Relaxed structures from a DFT study of these cases:
- a Ga vacancy near the interface of amorphous SiO2 on amorphous InGaZnO4
- a Ga vacancy with added 2 H near the interface of amorphous SiO2 on amorphous InGaZnO4

They can include metastable forms and reference structures, such as a clean host or a free molecule. Learned potentials proposed many of the starting structures, and made any amorphous part.

A periodic cell (Ga19H2In20O150Si35Zn20, charge +4, net moment 1 μB), relaxed in r2SCAN:
246
Lattice="11 0 0 0 11 0 0 0 26.3236" pbc="T T T"
Si 9.372 10.076 0.104
O 7.698 10.025 0.155
O 6.714 1.88 0.303
O 4.605 10.283 0.384
Zn 0.535 5.696 0.523
O 1.612 7.388 0.546
O 9.869 0.555 0.613
Zn 8.725 2.168 0.619
O 4.607 3.691 0.613
Ga 6.281 0.155 0.666
O 1.969 2.398 0.698
O 1.88 10.331 0.76
In 5.436 5.775 0.949
O 9.64 5.949 1.039
O 10.054 9.008 1.141
O 6.773 7.42 1.15
In 0.764 0.888 1.595
Zn 2.991 3.609 1.946
Ga 0.963 8.676 1.861
In 8.748 7.506 1.956
O 9.135 3.21 2.175
O 1.15 4.722 2.212
Zn 4.624 9.523 2.439
O 6.207 10.937 2.459
O 4.44 5.498 2.736
O 2.682 8.575 2.757
Ga 10.727 3.689 2.894
O 6.233 3.007 3.144
O 10.983 7.501 3.147
O 0.682 10.309 3.138
O 0.53 2.078 3.297
Zn 8.04 2.58 3.612
O 3.469 2.717 3.59
Zn 3.662 7.094 3.617
O 8.271 8.571 3.714
Zn 7.59 10.386 3.734
Ga 5.679 4.616 3.801
Zn 0.913 5.926 3.823
O 3.902 10.763 3.844
In 5.2 1.374 3.878
O 5.162 8.312 3.932
O 7.201 5.7 4.02
Ga 2.283 9.975 4.046
O 8.768 0.862 4.231
O 10.389 4.606 4.556
Zn 6.763 7.5 4.624
In 10.799 0.664 4.727
O 2.5 6.175 4.933
In 10.042 8.217 4.884
O 6.418 0.113 5.2
Ga 2.764 2.228 5.178
Zn 5.046 9.7 5.391
O 1.846 0.667 5.453
O 5.002 4.671 5.529
O 7.467 3.148 5.632
In 8.434 5.068 5.598
O 2.503 9.009 5.601
O 10.684 9.872 5.874
O 4.443 1.919 6.021
Zn 0.027 3.727 6.247
Ga 3.358 5.059 6.248
O 0.213 6.908 6.201
O 8.62 7.171 6.169
In 8.03 1.142 6.34
O 10.25 1.947 6.335
O 2.07 3.598 6.363
Ga 1.907 7.509 6.418
O 6.18 8.115 6.499
Ga 5.73 3.337 6.661
In 2.135 10.455 7.193
O 4.306 10.084 7.271
O 3.215 6.543 7.384
Ga 7.756 8.529 7.376
O 8.264 10.321 7.439
O 9.606 4.78 7.45
Zn 4.65 8.009 7.592
Ga 4.786 0.801 7.709
O 6.316 1.818 7.694
O 6.963 4.717 7.659
Ga 10.242 6.592 7.744
Zn 10.154 9.892 7.755
O 4.21 3.97 7.929
H 6.461 5.409 8.111
Zn 10.625 1.675 8.243
O 1.63 8.561 8.178
Ga 2.608 3.035 8.323
O 3.047 1.206 8.389
O 0.565 0.016 8.502
O 8.684 2.023 8.479
O 9.371 8.079 8.489
Ga 8.346 3.872 8.73
O 0.809 3.145 8.834
O 0.527 6.023 9.005
O 6.885 8.668 9.277
Ga 7.157 1.454 9.487
In 2.417 6.959 9.453
H 6.572 7.771 9.527
O 4.334 7.875 9.457
O 5.606 0.431 9.663
Zn 4.918 3.974 9.814
Ga 0.037 4.47 9.899
Zn 1.016 9.525 9.912
O 6.739 3.283 9.989
O 3.202 3.059 10.267
O 9.291 4.092 10.307
In 4.945 9.622 10.278
O 6.292 6.34 10.458
In 8.636 8.795 10.491
O 10.216 10.081 10.538
O 3.701 5.577 10.618
In 2.613 1.148 10.676
O 2.907 10.145 10.85
O 7.449 5.771 10.997
O 8.329 1.226 11.147
O 1.485 7.996 11.136
Ga 10.151 0.622 11.51
O 0.799 4.904 11.513
O 9.189 7.172 11.584
O 0.779 1.444 11.676
Zn 2.676 4.272 11.661
Ga 4.812 6.576 11.683
In 7.701 3.19 11.921
O 4.737 8.397 12.097
O 7.187 5.32 12.226
In 0.153 6.88 12.309
O 7.404 9.375 12.265
O 5.637 2.834 12.571
O 3.387 1.294 12.718
In 2.645 8.986 12.771
Zn 7.751 0.296 12.926
O 5.784 0.16 13.155
O 9.718 10.96 13.224
Si 4.904 1.55 13.316
Zn 0.413 4.119 13.285
O 4.472 5.761 13.315
Zn 8.448 7.904 13.27
Ga 5.785 9.236 13.481
O 2.373 4.349 13.607
O 2.094 7.043 13.559
O 10.329 8.374 13.617
O 10.227 5.568 13.711
O 1.189 10.248 13.722
O 8.143 2.244 13.77
In 1.569 1.36 13.861
O 10.757 2.516 13.964
Si 2.993 5.805 14.06
Si 10.619 9.876 14.074
O 6.823 7.94 14.389
O 4.083 9.326 14.448
In 5.308 3.979 14.652
O 4.768 2.064 14.832
Si 9.364 2.544 14.837
O 6.633 5.33 15.074
Si 9.76 5.486 15.267
O 9.119 4.014 15.462
Si 7.08 6.774 15.55
O 3.408 5.778 15.619
O 8.719 6.689 15.587
O 10.207 10.035 15.614
O 1.996 2 15.705
O 9.511 1.505 16.045
O 0.103 5.58 16.148
Si 4.037 9.746 16.061
O 5.382 10.602 16.266
O 2.72 10.593 16.417
Si 9.4 -0.001 16.638
O 7.824 10.687 16.682
O 4.554 3.897 16.874
O 6.481 7.255 16.948
Si 2.404 1.112 16.974
O 4.144 8.465 17.027
Si 3.542 5.181 17.133
Si 6.44 0.219 17.319
O 6.283 1.846 17.334
O 2.087 4.793 17.682
Si 0.57 5.415 17.683
O 3.704 1.62 17.811
Si 4.955 2.615 17.865
Si 5.178 7.54 17.87
O 1.222 1.124 18.054
O 4.348 6.166 18.106
O 10.014 10.764 18.094
O 0.593 6.906 18.296
O 10.559 4.462 18.491
O 6.238 10.714 18.841
Si 10.973 0.727 18.974
O 5.729 8.179 19.247
O 10.045 2.005 19.318
O 5.249 3.238 19.314
O 2.553 7.989 19.694
Si 10.328 3.513 19.788
Si 1.067 7.339 19.772
Si 5.742 9.657 19.96
O 0.502 0.013 20.306
O 3.111 4.219 20.438
O 0.073 8.421 20.441
O 4.204 9.914 20.391
O 0.671 3.46 20.681
Si 4.677 3.936 20.651
O 9.09 4.064 20.69
O 1.129 6.015 20.688
O 5.37 5.38 20.92
Si 3.255 8.738 20.957
Si 1.712 4.585 21.137
Si 0.575 9.732 21.271
O 6.586 9.747 21.334
O 4.058 7.615 21.819
O 2.079 9.438 21.813
O 4.906 2.987 21.935
Si 5.045 6.382 22.151
Si 8.782 3.936 22.268
O 7.466 3.053 22.547
O 6.469 6.986 22.598
O 10.681 10.002 22.564
O 1.891 4.646 22.736
O 5.965 0.843 22.885
O 8.917 8.079 22.891
Si 6.627 10.371 22.852
Si 6.024 2.442 22.964
O 10.103 3.347 22.993
O 8.575 5.404 22.987
Si 7.924 6.867 23.248
O 8.2 10.607 23.185
O 4.376 5.474 23.351
Si 9.398 9.559 23.385
Si 2.923 4.981 23.912
O 5.952 9.456 24.002
O 5.656 2.912 24.482
Si 10.546 3.345 24.546
O 0.702 2.226 24.762
O 2.942 3.616 24.816
O 2.398 6.263 24.772
O 7.731 6.898 24.878
O 9.811 9.6 24.959
O 2.88 9.02 25.128
O 2.978 0.843 25.181
O 10.91 4.82 25.172
O 9.125 3.084 25.335
Si 2.201 2.29 25.399
In 6.308 8.338 25.633
In 8.739 5.195 25.691
Si 2.812 7.499 25.73
Si 5.883 3.202 26.048
Si 3.079 10.409 25.966
O 4.379 7.241 26.199
O 6.841 4.524 26.279

A periodic cell (Ga19H2In20O150Si35Zn20, charge +4, net moment 1 μB), relaxed in r2SCAN:
246
Lattice="11 0 0 0 11 0 0 0 26.3236" pbc="T T T"
Si 9.311 10.123 0.114
O 7.614 10.008 0.226
O 6.706 1.919 0.42
O 4.604 10.313 0.376
Zn 0.474 5.799 0.534
O 1.569 7.477 0.546
O 9.78 0.565 0.557
Zn 8.841 2.164 0.552
O 4.636 3.78 0.575
O 2.034 2.564 0.702
Ga 6.269 0.186 0.758
O 1.904 10.413 0.795
In 5.455 5.821 0.91
O 9.586 5.984 1.06
O 10.006 9.039 1.143
O 6.762 7.444 1.169
Ga 0.854 8.838 1.825
Zn 3.006 3.946 1.852
In 8.726 7.569 1.996
In 1.72 1.072 2.123
O 9.156 3.149 2.203
O 1.07 4.814 2.244
Zn 4.444 9.558 2.425
O 6.064 10.975 2.564
O 4.34 5.501 2.675
Ga 10.699 3.726 2.933
O 2.485 8.56 2.856
O 3.379 0.04 3.214
O 10.796 7.586 3.155
O 0.607 10.431 3.15
O 3.162 2.65 3.301
O 6.086 3.012 3.252
Zn 7.886 2.486 3.412
O 0.579 2.218 3.628
Zn 3.561 7.096 3.564
In 4.909 1.382 3.797
Ga 5.578 4.666 3.812
Zn 0.766 6.051 3.841
O 8.121 8.636 3.789
O 7.088 5.753 3.964
O 5.012 8.393 3.963
Zn 7.259 10.368 3.986
Ga 2.151 9.977 4.146
O 8.478 0.878 4.351
O 10.261 4.68 4.552
Zn 6.641 7.532 4.601
In 10.598 0.646 4.711
Ga 2.351 2.334 4.936
O 2.391 6.255 4.9
In 9.911 8.263 4.925
O 5.821 0.08 5.37
O 1.795 0.622 5.427
O 4.856 4.862 5.508
In 8.36 5.125 5.508
O 4.191 2.179 5.707
O 2.7 9.096 5.675
O 7.281 3.316 5.825
Zn 4.833 9.271 5.782
O 10.795 9.862 5.825
O 1.796 3.649 6.167
Ga 3.117 5.016 6.178
O 0.21 7.017 6.191
O 8.598 7.155 6.221
Zn 10.824 3.764 6.273
In 7.891 1.318 6.418
O 10.044 1.957 6.358
Ga 1.937 7.584 6.427
O 6.096 7.911 6.596
Ga 5.587 3.6 6.726
Ga 4.606 0.839 6.936
O 8.217 10.308 7.003
In 2.029 10.518 7.279
O 9.374 4.827 7.435
O 3.184 6.488 7.35
Ga 7.601 8.61 7.498
O 5.982 1.868 7.632
Zn 10.043 9.91 7.64
O 4.332 10.121 7.553
Ga 10.108 6.661 7.655
O 3.91 3.985 7.786
Zn 5.237 6.673 7.834
O 3.012 1.222 8.127
O 6.408 4.875 8.062
Zn 10.468 1.705 8.247
O 1.639 8.593 8.162
Ga 2.475 2.946 8.373
O 0.353 0.031 8.494
O 9.325 8.186 8.469
O 8.383 2.061 8.628
O 0.661 3.182 8.774
Ga 8.041 4.077 8.767
O 0.439 6.081 8.895
O 6.938 9.012 9.237
In 2.39 6.921 9.335
Ga 6.595 1.622 9.365
O 4.516 7.585 9.449
Zn 4.916 4.196 9.571
In 4.921 9.613 9.62
Ga 10.921 4.563 9.806
Zn 1.044 9.52 9.915
O 5.427 0.562 10.227
H 8.96 1.665 10.23
O 3.264 2.989 10.178
O 6.629 3.297 10.177
O 9.135 4.424 10.21
O 3.718 5.518 10.462
In 8.578 8.872 10.486
O 2.892 10.064 10.537
In 3.184 1.047 10.738
O 10.343 9.954 10.752
H 9.027 6.274 11.136
O 1.662 7.887 11.123
O 9.008 1.511 11.205
O 6.62 6.484 11.221
Ga 4.721 6.879 11.3
O 0.814 4.86 11.4
Zn 2.72 4.25 11.519
O 9.369 7.128 11.461
Ga 10.576 0.507 11.69
O 1.203 1.304 11.789
O 4.8 8.677 11.883
O 6.639 5.365 12.007
In 7.699 3.015 12.055
In 0.351 6.844 12.362
O 7.669 9.351 12.381
O 7.839 5.138 12.522
In 2.811 8.985 12.693
O 3.661 0.934 12.82
O 5.753 2.711 12.834
O 4.444 6.156 13.037
Zn 0.572 4.028 13.183
Zn 8.034 0.115 13.326
Zn 8.561 7.826 13.341
Ga 5.878 9.166 13.344
O 6.104 0.072 13.449
O 9.972 10.914 13.368
Si 5.093 1.35 13.51
O 2.547 4.391 13.456
O 10.364 5.467 13.644
O 10.42 8.294 13.619
O 2.083 7.089 13.697
O 8.32 2.053 13.846
O 1.363 10.111 13.798
In 1.797 1.246 13.909
O 10.941 2.453 13.93
Si 3.132 5.88 13.924
Si 10.807 9.744 14.176
O 6.799 7.794 14.266
O 4.203 9.278 14.402
Si 9.577 2.444 14.839
In 5.217 3.81 14.846
O 4.723 1.881 14.981
O 6.562 5.197 15.027
Si 9.825 5.41 15.175
O 9.243 3.921 15.411
O 8.697 6.568 15.357
Si 7.048 6.651 15.43
O 3.64 5.575 15.474
O 10.33 9.884 15.706
O 2.03 1.921 15.78
Si 4.136 9.669 16.009
O 9.796 1.423 16.054
O 0.085 5.648 16.128
O 5.47 10.511 16.309
O 2.819 10.518 16.382
O 7.924 10.754 16.551
Si 9.525 10.939 16.654
O 6.563 7.168 16.864
O 4.213 8.362 16.942
Si 2.464 0.991 17.021
O 4.53 3.792 16.975
Si 3.594 5.154 17.083
Si 6.544 0.186 17.291
O 6.309 1.805 17.358
O 2.102 4.896 17.583
Si 0.574 5.487 17.652
Si 5.272 7.483 17.799
O 3.741 1.501 17.898
Si 4.974 2.515 17.956
O 4.431 6.117 18.047
O 1.28 0.915 18.099
O 9.993 10.721 18.164
O 0.576 6.973 18.273
O 10.604 4.506 18.476
O 6.448 10.655 18.811
Si 10.981 0.694 19.013
O 10.118 2.041 19.234
O 5.826 8.141 19.165
O 5.293 3.137 19.396
O 2.576 8.045 19.611
Si 1.102 7.381 19.74
Si 10.36 3.538 19.759
Si 5.85 9.615 19.897
O 4.298 9.91 20.256
O 0.399 0.057 20.419
O 3.127 4.159 20.426
O 0.129 8.441 20.47
O 1.212 6.032 20.611
O 0.682 3.49 20.68
Si 4.691 3.9 20.687
O 9.107 4.06 20.657
O 5.36 5.362 20.9
Si 3.312 8.783 20.859
Si 1.743 4.603 21.117
Si 0.619 9.744 21.322
O 6.633 9.71 21.299
O 4.079 7.637 21.723
O 2.174 9.524 21.733
O 4.908 3.007 22.01
Si 5.049 6.405 22.101
Si 8.798 3.957 22.243
O 7.495 3.054 22.519
O 6.477 7.011 22.512
O 1.911 4.723 22.714
O 10.802 9.897 22.687
O 6.021 0.837 22.838
Si 6.697 10.369 22.802
O 8.922 8.07 22.856
Si 6.07 2.433 22.976
O 10.131 3.409 22.977
O 8.556 5.42 22.952
O 8.282 10.62 23.076
Si 7.904 6.883 23.212
O 4.385 5.546 23.338
Si 9.421 9.53 23.389
Si 2.937 5.041 23.904
O 6.038 9.455 23.956
O 5.743 2.876 24.512
Si 10.556 3.427 24.537
O 0.715 2.322 24.764
O 2.97 3.665 24.786
O 2.413 6.308 24.79
O 7.669 6.91 24.839
O 9.673 9.523 24.985
O 2.852 9.078 25.125
O 2.974 0.908 25.211
O 10.906 4.91 25.163
O 9.122 3.17 25.306
Si 2.204 2.362 25.405
In 6.317 8.404 25.645
In 8.736 5.265 25.671
Si 2.786 7.56 25.746
Si 3.068 10.459 25.967
Si 5.93 3.224 26.071
O 6.881 4.547 26.306
O 4.349 7.321 26.251

A periodic cell (Ga19H2In20O150Si35Zn20, charge +3), relaxed in r2SCAN:
246
Lattice="11 0 0 0 11 0 0 0 26.3236" pbc="T T T"
Si 9.304 10.141 0.114
O 7.606 10.012 0.198
O 6.678 1.921 0.397
O 4.598 10.307 0.362
O 1.542 7.475 0.548
O 9.747 0.583 0.581
Zn 8.801 2.188 0.645
O 4.619 3.798 0.569
Zn 0.455 5.786 0.561
Ga 6.264 0.189 0.746
O 2.035 2.562 0.709
O 1.895 10.416 0.793
In 5.443 5.83 0.904
O 9.562 5.984 1.06
O 9.99 9.047 1.143
O 6.743 7.458 1.174
Ga 0.838 8.833 1.83
Zn 2.993 3.947 1.86
In 8.715 7.572 1.995
In 1.723 1.072 2.13
O 9.116 3.133 2.305
O 1.047 4.804 2.265
Zn 4.453 9.535 2.413
O 6.067 10.942 2.547
O 4.323 5.492 2.662
O 2.472 8.547 2.848
Ga 10.679 3.72 2.979
O 0.613 10.425 3.148
O 3.383 0.02 3.192
O 6.063 2.991 3.185
O 10.787 7.583 3.157
O 3.158 2.632 3.296
Zn 7.874 2.556 3.614
Zn 3.535 7.077 3.552
O 0.588 2.213 3.65
In 4.915 1.359 3.77
Ga 5.57 4.637 3.774
O 8.115 8.609 3.796
Zn 0.735 6.042 3.876
O 5.001 8.352 3.931
O 7.082 5.715 3.987
Zn 7.259 10.35 3.98
Ga 2.161 9.96 4.141
O 8.495 0.824 4.367
O 10.25 4.684 4.589
Zn 6.623 7.501 4.574
In 10.614 0.62 4.71
Ga 2.373 2.312 4.941
O 2.392 6.226 4.899
In 9.909 8.259 4.936
O 5.778 0.01 5.335
O 1.828 0.594 5.42
O 4.849 4.796 5.471
In 8.296 5.119 5.603
O 4.213 2.151 5.694
O 7.331 3.203 5.668
O 2.715 9.063 5.66
Zn 4.828 9.21 5.773
O 10.837 9.839 5.831
O 1.851 3.616 6.21
Ga 3.145 5.003 6.169
O 0.228 7.013 6.187
O 8.617 7.15 6.248
Zn 10.853 3.753 6.274
In 7.959 1.252 6.436
O 10.1 1.93 6.357
Ga 1.959 7.56 6.443
O 6.099 7.866 6.569
Ga 5.62 3.543 6.674
Ga 4.639 0.778 6.895
O 8.258 10.225 6.945
In 2.062 10.49 7.274
O 9.45 4.794 7.427
O 3.206 6.449 7.352
O 6.033 1.809 7.548
Ga 7.627 8.545 7.468
O 4.34 10.072 7.552
O 6.63 4.905 7.713
Ga 10.152 6.641 7.665
Zn 10.07 9.861 7.653
O 4.027 3.967 7.839
Zn 5.305 6.579 7.823
O 3.055 1.202 8.107
Zn 10.521 1.672 8.245
O 1.694 8.561 8.164
Ga 2.522 2.933 8.336
O 9.357 8.148 8.488
O 0.392 10.988 8.493
O 8.402 1.961 8.568
O 0.704 3.153 8.744
Ga 8.048 4.035 8.685
O 0.477 6.044 8.887
O 6.959 8.999 9.19
Ga 6.594 1.573 9.303
In 2.443 6.893 9.362
O 4.606 7.461 9.463
In 4.94 9.517 9.606
Zn 4.845 4.12 9.729
Ga 10.929 4.519 9.77
O 6.616 3.318 9.942
Zn 1.047 9.487 9.909
O 9.155 4.237 10.143
O 5.426 0.51 10.157
H 8.945 1.517 10.151
O 3.215 2.965 10.188
In 8.548 8.825 10.495
O 3.635 5.492 10.558
O 2.962 10.007 10.574
In 3.216 1.008 10.725
O 10.321 9.917 10.712
O 8.983 1.429 11.133
O 1.599 7.899 11.069
O 6.554 5.983 11.184
O 0.732 4.839 11.396
H 8.841 6.244 11.413
Ga 4.847 6.694 11.375
O 9.277 7.113 11.523
Zn 2.609 4.188 11.556
Ga 10.572 0.469 11.651
O 1.204 1.26 11.73
In 7.852 3.161 11.822
O 4.813 8.474 11.971
In 0.306 6.858 12.318
O 7.621 9.36 12.365
O 5.848 2.747 12.482
O 8.127 5.044 12.638
O 6.888 5.678 12.614
In 2.81 8.944 12.673
O 3.688 1.111 12.801
Zn 7.999 0.197 13.194
Zn 0.459 4.023 13.186
O 4.455 5.803 13.155
O 9.945 10.916 13.319
O 6.066 0.143 13.379
Si 5.174 1.518 13.395
Zn 8.542 7.885 13.409
Ga 5.864 9.216 13.379
O 2.4 4.328 13.489
O 2.142 7.051 13.536
O 10.429 8.321 13.604
O 8.296 2.105 13.722
O 10.472 5.554 13.721
O 1.361 10.134 13.759
In 1.8 1.287 13.855
O 10.903 2.419 13.904
Si 3.033 5.779 13.978
Si 10.8 9.779 14.147
In 5.489 4.167 14.237
O 6.83 7.972 14.43
O 4.173 9.322 14.391
O 4.979 2.281 14.79
Si 9.505 2.46 14.772
Si 9.831 5.44 15.202
O 9.213 3.952 15.34
O 6.428 5.408 15.414
O 8.727 6.627 15.378
O 3.415 5.712 15.539
Si 7.096 6.825 15.594
O 2.115 1.93 15.714
O 10.306 9.932 15.67
O 9.685 1.453 16.01
Si 4.135 9.728 16.001
O 0.069 5.61 16.197
O 5.428 10.659 16.219
O 2.79 10.519 16.406
O 7.892 10.727 16.61
Si 9.485 10.967 16.63
O 4.486 3.829 16.938
Si 2.49 1.031 16.992
O 6.715 7.403 17.043
O 4.299 8.452 16.961
Si 3.602 5.173 17.073
Si 6.5 0.232 17.278
O 6.336 1.847 17.368
O 2.127 4.935 17.691
Si 0.595 5.483 17.707
O 3.782 1.512 17.849
Si 4.976 2.594 17.874
Si 5.307 7.544 17.851
O 4.484 6.162 17.994
O 1.28 1.039 18.052
O 10.028 10.764 18.12
O 0.546 6.983 18.307
O 10.615 4.507 18.534
O 6.321 10.649 18.779
Si 0.01 0.728 18.978
O 10.114 2.039 19.285
O 5.728 8.154 19.289
O 5.273 3.173 19.357
O 2.546 8.062 19.658
Si 10.36 3.537 19.802
Si 1.073 7.39 19.769
Si 5.777 9.659 19.931
O 0.477 0.043 20.35
O 3.111 4.182 20.438
O 4.239 9.953 20.356
O 0.088 8.444 20.495
O 1.182 6.044 20.648
O 0.671 3.49 20.739
Si 4.681 3.917 20.65
O 9.102 4.066 20.696
O 5.343 5.381 20.9
Si 3.275 8.789 20.918
Si 1.734 4.616 21.136
Si 0.592 9.761 21.311
O 6.612 9.784 21.306
O 4.045 7.64 21.777
O 2.119 9.496 21.8
O 4.903 3.024 21.98
Si 5.037 6.411 22.109
Si 8.785 3.965 22.275
O 7.477 3.07 22.547
O 6.471 7.02 22.509
O 10.722 9.992 22.634
O 1.91 4.737 22.732
Si 6.644 10.395 22.825
O 5.974 0.864 22.882
O 8.908 8.097 22.877
Si 6.038 2.461 22.976
O 10.1 3.402 23.026
O 8.552 5.435 22.991
O 8.22 10.638 23.146
Si 7.891 6.904 23.223
O 4.393 5.545 23.358
Si 9.391 9.569 23.397
Si 2.942 5.04 23.915
O 5.969 9.457 23.953
O 5.705 2.92 24.506
Si 10.54 3.416 24.58
O 0.705 2.313 24.786
O 2.962 3.659 24.79
O 2.413 6.301 24.807
O 7.648 6.933 24.85
O 9.706 9.563 24.984
O 2.83 9.075 25.128
O 2.968 0.907 25.21
O 10.9 4.907 25.182
Si 2.198 2.36 25.412
O 9.122 3.166 25.376
In 6.285 8.42 25.647
In 8.722 5.273 25.662
Si 2.765 7.561 25.755
Si 3.058 10.457 25.966
Si 5.91 3.237 26.067
O 6.87 4.555 26.307
O 4.328 7.337 26.27

A periodic cell (Ga19H2In20O150Si35Zn20, charge +4, net moment 1 μB), relaxed in r2SCAN:
246
Lattice="11 0 0 0 11 0 0 0 26.3236" pbc="T T T"
O 6.88 4.545 0.004
Si 9.311 10.129 0.115
O 7.612 10.005 0.208
O 6.684 1.912 0.396
O 4.593 10.301 0.372
Zn 0.461 5.782 0.542
O 1.552 7.464 0.549
O 9.763 0.567 0.59
Zn 8.819 2.169 0.584
O 4.623 3.787 0.569
Ga 6.262 0.179 0.743
O 2.028 2.551 0.702
O 1.893 10.398 0.793
In 5.447 5.822 0.911
O 9.572 5.973 1.062
O 9.997 9.032 1.141
O 6.746 7.452 1.178
Zn 3.001 3.93 1.847
Ga 0.844 8.825 1.819
In 8.718 7.562 1.989
In 1.71 1.058 2.119
O 9.137 3.132 2.247
O 1.056 4.796 2.256
Zn 4.441 9.536 2.41
O 6.059 10.952 2.55
O 4.329 5.487 2.672
O 2.473 8.538 2.853
Ga 10.688 3.711 2.955
O 0.604 10.415 3.148
O 3.373 0.018 3.201
O 6.069 2.988 3.226
O 10.789 7.569 3.158
O 3.154 2.634 3.3
Zn 7.874 2.496 3.486
O 0.579 2.203 3.645
Zn 3.545 7.073 3.56
In 4.902 1.357 3.781
Ga 5.567 4.639 3.796
Zn 0.759 6.036 3.844
O 8.116 8.606 3.798
O 5 8.366 3.949
O 7.079 5.721 3.979
Zn 7.253 10.341 3.965
Ga 2.151 9.953 4.138
O 8.476 0.837 4.351
O 10.256 4.663 4.581
Zn 6.624 7.504 4.582
In 10.596 0.614 4.702
Ga 2.347 2.306 4.933
O 2.388 6.221 4.907
In 9.909 8.236 4.931
O 5.8 0.035 5.355
O 1.799 0.591 5.422
O 4.842 4.813 5.491
In 8.339 5.104 5.54
O 4.185 2.143 5.701
O 2.701 9.064 5.668
O 7.295 3.258 5.763
Zn 4.831 9.229 5.777
O 10.8 9.835 5.828
O 1.808 3.601 6.214
Ga 3.122 4.987 6.181
O 0.218 6.998 6.202
O 8.61 7.125 6.246
Zn 10.821 3.731 6.28
In 7.904 1.271 6.41
O 10.053 1.92 6.355
Ga 1.949 7.553 6.436
O 6.099 7.88 6.589
Ga 5.595 3.56 6.699
Ga 4.613 0.788 6.911
O 8.222 10.269 7.006
In 2.035 10.483 7.265
O 3.191 6.451 7.36
O 9.382 4.79 7.465
Ga 7.613 8.566 7.492
O 5.995 1.822 7.585
Zn 10.05 9.878 7.643
O 4.335 10.076 7.558
Ga 10.118 6.639 7.663
O 3.936 3.948 7.799
Zn 5.272 6.61 7.828
O 6.466 4.88 7.924
O 3.017 1.186 8.125
Zn 10.466 1.657 8.241
O 1.675 8.56 8.171
Ga 2.451 2.914 8.323
O 9.342 8.163 8.478
O 0.373 10.993 8.493
O 8.383 2.017 8.605
Ga 8.009 4.05 8.73
O 0.634 3.147 8.769
O 0.428 6.041 8.91
O 6.956 8.973 9.233
Ga 6.59 1.562 9.319
In 2.411 6.883 9.351
O 4.577 7.475 9.485
Zn 4.836 4.124 9.611
In 4.939 9.522 9.608
Ga 10.883 4.52 9.801
Zn 1.05 9.491 9.909
O 6.581 3.28 10.036
O 5.429 0.5 10.183
H 8.928 1.569 10.178
O 3.209 2.957 10.153
O 9.072 4.361 10.249
O 3.647 5.471 10.523
In 8.588 8.854 10.495
O 2.959 10.005 10.594
In 3.213 1.009 10.702
O 10.344 9.95 10.734
H 9.054 6.251 11.04
O 6.57 5.937 11.142
O 1.623 7.893 11.078
O 8.984 1.478 11.16
O 0.744 4.833 11.402
Ga 4.793 6.7 11.359
O 9.348 7.093 11.435
Zn 2.624 4.16 11.524
Ga 10.585 0.516 11.649
O 1.215 1.3 11.739
In 7.749 3.165 11.863
O 4.852 8.471 11.971
In 0.334 6.852 12.318
O 7.089 6.112 12.421
O 7.663 9.348 12.383
O 5.811 2.783 12.66
In 2.834 8.969 12.659
O 3.692 1.06 12.783
O 7.751 5.093 12.885
O 4.548 5.813 13.112
Zn 8.025 0.223 13.188
Zn 0.5 4.058 13.213
O 9.963 10.943 13.322
O 6.101 0.132 13.368
Si 5.152 1.469 13.425
Ga 5.883 9.211 13.387
O 2.459 4.334 13.46
O 2.192 7.044 13.543
Zn 8.593 7.991 13.501
O 10.467 8.338 13.585
O 8.32 2.165 13.708
O 10.38 5.549 13.673
O 1.385 10.151 13.756
In 1.823 1.3 13.858
O 10.931 2.454 13.924
Si 3.125 5.783 13.915
Si 10.828 9.803 14.139
O 4.193 9.329 14.389
O 6.852 7.972 14.451
In 5.32 4.006 14.651
Si 9.53 2.486 14.778
O 4.871 2.07 14.886
Si 9.836 5.454 15.202
O 6.512 5.38 15.329
O 9.219 3.968 15.365
O 8.752 6.653 15.423
O 3.552 5.613 15.48
Si 7.11 6.812 15.604
O 2.096 1.947 15.726
O 10.318 9.93 15.658
O 9.678 1.45 15.991
Si 4.142 9.719 16.004
O 0.118 5.617 16.142
O 5.454 10.609 16.254
O 2.811 10.536 16.396
O 7.91 10.711 16.608
Si 9.501 10.966 16.625
O 4.566 3.825 16.91
O 4.272 8.42 16.943
Si 2.493 1.039 16.993
O 6.688 7.362 17.046
Si 3.625 5.161 17.068
Si 6.526 0.206 17.296
O 6.353 1.828 17.372
O 2.145 4.897 17.623
Si 0.616 5.477 17.669
O 3.781 1.538 17.851
Si 5.006 2.571 17.9
Si 5.288 7.542 17.857
O 4.476 6.147 18
O 1.296 1.03 18.062
O 10.046 10.764 18.109
O 0.603 6.973 18.27
O 10.629 4.51 18.49
O 6.353 10.65 18.803
Si 0.014 0.732 18.979
O 10.118 2.05 19.251
O 5.721 8.161 19.282
O 5.287 3.197 19.353
O 2.572 8.061 19.646
Si 1.097 7.391 19.746
Si 10.367 3.547 19.772
Si 5.786 9.659 19.947
O 0.461 0.055 20.358
O 3.121 4.188 20.424
O 4.247 9.963 20.354
O 0.103 8.449 20.453
O 1.193 6.045 20.625
O 0.683 3.495 20.7
Si 4.689 3.93 20.659
O 9.113 4.079 20.665
O 5.349 5.394 20.901
Si 3.282 8.795 20.915
Si 1.74 4.618 21.123
Si 0.59 9.757 21.299
O 6.614 9.769 21.323
O 4.05 7.649 21.777
O 2.118 9.499 21.784
O 4.914 3.025 21.976
Si 5.037 6.418 22.116
Si 8.793 3.97 22.247
O 7.489 3.066 22.515
O 6.465 7.028 22.527
O 10.726 9.969 22.625
O 1.911 4.731 22.72
Si 6.652 10.396 22.838
O 5.984 0.866 22.879
O 8.905 8.093 22.875
Si 6.055 2.463 22.969
O 10.116 3.413 22.991
O 8.55 5.434 22.963
O 8.229 10.638 23.149
Si 7.894 6.898 23.221
O 4.387 5.541 23.351
Si 9.395 9.562 23.396
Si 2.939 5.03 23.909
O 5.974 9.47 23.973
O 5.731 2.931 24.499
Si 10.543 3.417 24.549
O 0.701 2.309 24.77
O 2.962 3.646 24.781
O 2.411 6.287 24.808
O 7.659 6.918 24.85
O 9.71 9.556 24.984
O 2.835 9.063 25.125
O 2.962 0.894 25.209
O 10.897 4.9 25.172
O 9.114 3.161 25.327
Si 2.193 2.349 25.402
In 6.296 8.405 25.646
In 8.726 5.262 25.666
Si 2.773 7.548 25.752
Si 3.056 10.445 25.963
Si 5.919 3.232 26.066
O 4.335 7.323 26.266
